Relaxed surfaces of LaMn2SiC (Cmcm)

Miller indices refer to the conventional cell with roughly a = 4.0 Å, b = 11.1 Å, c = 7.2 Å. A slab's termination, or an adsorbate's site, needn't be the most stable one. Unless it was free, the lattice is the bulk crystal's, which may come from another functional.

A (112) slab (16 C, 16 La, 32 Mn and 16 Si atoms), relaxed in r2SCAN:
80
Lattice="10.7571 0 0 2.9421 11.4275 0 0 0 24.9528" pbc="T T F"
Mn 2.957 2.044 7.995
Mn 4.428 7.758 7.995
Si 0.649 1.298 8.119
Si 2.12 7.011 8.119
La 5.993 3.365 8.391
La 7.464 9.079 8.391
Mn 9.033 1.971 8.523
C 8.674 3.881 8.546
Mn 10.504 7.684 8.523
C 10.145 9.595 8.546
C 3.338 3.797 8.585
La 11.388 4.343 8.597
C 4.809 9.511 8.585
La 12.859 10.057 8.597
Mn 6.984 0.034 8.78
Mn 8.455 5.748 8.78
Si 4.602 0.622 9.189
Si 6.073 6.336 9.189
Mn 3.65 5.505 9.324
Mn 5.121 11.218 9.324
Mn 10.934 1.471 10.495
Mn 12.405 7.185 10.495
Si 8.576 0.673 10.643
Si 10.047 6.387 10.643
Mn 6.159 1.338 11.031
Mn 7.63 7.052 11.031
La 3.143 2.69 11.096
C 5.849 3.21 11.089
C 11.218 3.205 11.14
La 4.614 8.403 11.096
C 7.32 8.924 11.089
C 12.689 8.919 11.14
La 8.519 3.715 11.293
Mn 5.53 5.083 11.27
La 9.99 9.429 11.293
Mn 7.001 10.796 11.27
Si 1.682 0.002 11.809
Si 3.153 5.715 11.809
Mn 11.533 4.906 11.909
Mn 13.004 10.619 11.909
Mn 7.959 0.876 13.044
Mn 9.43 6.59 13.044
Si 5.582 0.066 13.144
Si 7.053 5.78 13.144
Mn 3.204 0.699 13.683
La 10.973 2.066 13.66
Mn 4.675 6.413 13.683
La 12.444 7.78 13.66
C 8.274 2.576 13.813
C 9.745 8.29 13.813
C 2.886 2.572 13.863
La 5.592 3.092 13.857
Mn 2.575 4.444 13.922
C 4.357 8.286 13.863
La 7.063 8.806 13.857
Mn 4.046 10.157 13.922
Si 10.916 5.109 14.309
Si 12.387 10.822 14.309
Mn 8.558 4.311 14.457
Mn 10.029 10.025 14.457
Mn 5.085 0.277 15.628
Mn 6.556 5.991 15.628
Si 4.133 5.16 15.763
Si 5.604 10.874 15.763
Mn 0.28 0.034 16.172
Mn 1.751 5.748 16.172
La 8.104 1.439 16.356
C 10.818 1.901 16.406
C 5.397 1.985 16.368
Mn 10.459 3.811 16.43
La 9.575 7.152 16.356
C 12.289 7.614 16.406
C 6.868 7.699 16.368
Mn 11.93 9.525 16.43
La 2.742 2.417 16.562
La 4.213 8.13 16.562
Si 8.086 4.484 16.833
Si 9.557 10.198 16.833
Mn 5.778 3.738 16.958
Mn 7.249 9.451 16.958

A (010) slab (4 C, 4 La, 8 Mn and 4 Si atoms, net moment 1.5 μB), relaxed in r2SCAN with the first 8 atoms held:
20
Lattice="3.978 0 0 0 7.2401 0 0 0 25.4238" pbc="T T F"
La 1.989 1.81 11.001
C 0 0 11.525
C 0 3.62 11.525
La 1.989 5.43 12.049
Mn 0 0.443 13.375
Mn 0 3.177 13.375
Si 1.989 1.81 14.112
Si 0 5.43 14.493
Mn 1.989 0.416 7.92
Mn 1.989 3.204 7.92
Si 0 1.81 8.419
Si 1.989 5.43 8.937
Mn 0 4.045 9.654
Mn 0 6.815 9.654
Mn 1.989 4.053 15.158
Mn 1.989 6.807 15.158
La 0 1.81 16.609
C 1.989 3.728 16.917
C 1.989 7.132 16.917
La 0 5.43 17.487

A (041) slab (16 C, 16 La, 32 Mn and 16 Si atoms), relaxed in r2SCAN:
80
Lattice="3.978 0 0 0 31.0183 0 0 0 26.0124" pbc="T T F"
Mn 0 13.175 8.381
C 1.989 1.157 8.468
Si 0 10.744 8.565
Mn 1.989 28.919 8.729
Mn 1.989 9.274 8.829
Si 1.989 26.475 8.751
La 1.989 18.543 8.888
Mn 0 24.992 8.943
La 0 2.677 9.021
C 0 20.192 9.142
La 0 6.466 9.301
La 1.989 22.157 9.264
C 1.989 4.638 9.409
Si 1.989 14.309 9.355
Mn 0 15.759 9.454
Mn 1.989 11.773 9.696
Mn 1.989 0.216 9.794
Si 0 30.021 9.777
Mn 0 27.475 9.945
C 1.989 7.956 10.272
C 0 23.6 10.323
Mn 0 20.025 10.996
Mn 1.989 4.431 11.139
Si 0 17.574 11.109
Mn 1.989 16.003 11.273
Si 1.989 1.988 11.417
La 0 9.565 11.443
C 1.989 11.481 11.535
La 1.989 25.169 11.58
Mn 0 0.516 11.66
La 0 13.362 11.71
C 0 27.074 11.763
Mn 1.989 7.007 11.973
Mn 0 22.585 11.967
Si 1.989 21.061 12.138
La 1.989 28.935 12.093
Si 0 5.482 12.217
Mn 1.989 18.562 12.327
Mn 0 3.032 12.562
C 1.989 14.881 12.819
C 0 30.448 13.191
Mn 1.989 11.279 13.447
Mn 0 26.767 13.683
Si 1.989 8.83 13.793
La 0 16.395 13.917
Si 0 24.269 13.872
Mn 0 7.305 14.038
Mn 1.989 22.745 14.043
C 1.989 18.256 14.247
La 1.989 0.949 14.299
Mn 1.989 13.795 14.35
La 0 20.161 14.43
C 0 2.831 14.474
La 1.989 4.746 14.568
Si 0 12.323 14.593
Mn 0 29.327 14.738
Mn 0 9.881 14.871
Si 1.989 27.755 14.901
Mn 1.989 25.304 15.015
C 0 6.355 15.738
C 1.989 21.729 15.687
Mn 1.989 17.854 16.065
Mn 0 14.095 16.216
Si 1.989 15.309 16.233
Mn 0 2.539 16.314
C 0 9.673 16.601
Mn 1.989 29.571 16.556
Si 0 0.002 16.656
La 1.989 7.845 16.709
La 0 23.173 16.746
C 1.989 25.138 16.868
La 1.989 11.635 16.989
Mn 1.989 20.337 17.067
La 0 26.787 17.122
Mn 0 5.038 17.182
Mn 0 16.411 17.279
Si 0 18.854 17.259
Si 1.989 3.568 17.446
C 0 13.153 17.541
Mn 1.989 1.137 17.63

A (100) slab (12 C, 12 La, 24 Mn and 12 Si atoms), relaxed in r2SCAN:
60
Lattice="7.2401 0 0 0 11.1094 0 0 0 25.5849" pbc="T T F"
Si 1.81 2.588 7.86
Mn 3.994 3.742 7.867
Mn 6.867 3.742 7.867
C 0 5.555 7.933
C 3.62 5.555 7.933
Mn 0.374 7.367 7.867
Mn 3.247 7.367 7.867
Si 5.43 8.521 7.86
La 5.43 0.515 7.956
La 1.81 10.594 7.956
C 0 0 9.697
C 3.62 0 9.697
Mn 0.439 1.89 9.815
Mn 3.181 1.89 9.815
Si 5.43 2.966 9.809
La 1.81 5.046 9.826
La 5.43 6.064 9.826
Si 1.81 8.143 9.809
Mn 4.059 9.22 9.815
Mn 6.801 9.22 9.815
La 5.43 0.509 11.768
Si 1.81 2.596 11.818
Mn 4.063 3.709 11.805
Mn 6.797 3.709 11.805
C 0 5.555 11.831
C 3.62 5.555 11.831
Mn 0.443 7.4 11.805
Mn 3.177 7.4 11.805
Si 5.43 8.513 11.818
La 1.81 10.6 11.768
C 0 0 13.754
C 3.62 0 13.754
Mn 0.443 1.846 13.779
Mn 3.177 1.846 13.779
Si 5.43 2.958 13.766
La 1.81 5.046 13.817
La 5.43 6.064 13.817
Si 1.81 8.151 13.766
Mn 4.063 9.264 13.779
Mn 6.797 9.264 13.779
La 5.43 0.509 15.758
Si 1.81 2.589 15.776
Mn 4.059 3.665 15.77
Mn 6.801 3.665 15.77
Mn 0.439 7.444 15.77
Mn 3.181 7.444 15.77
Si 5.43 8.521 15.776
La 1.81 10.6 15.758
C 0 5.555 15.888
C 3.62 5.555 15.888
La 1.81 5.039 17.629
La 5.43 6.07 17.629
C 0 0 17.652
C 3.62 0 17.652
Mn 0.373 1.813 17.718
Mn 3.247 1.813 17.718
Si 5.43 2.966 17.725
Si 1.81 8.143 17.725
Mn 3.994 9.297 17.718
Mn 6.867 9.297 17.718
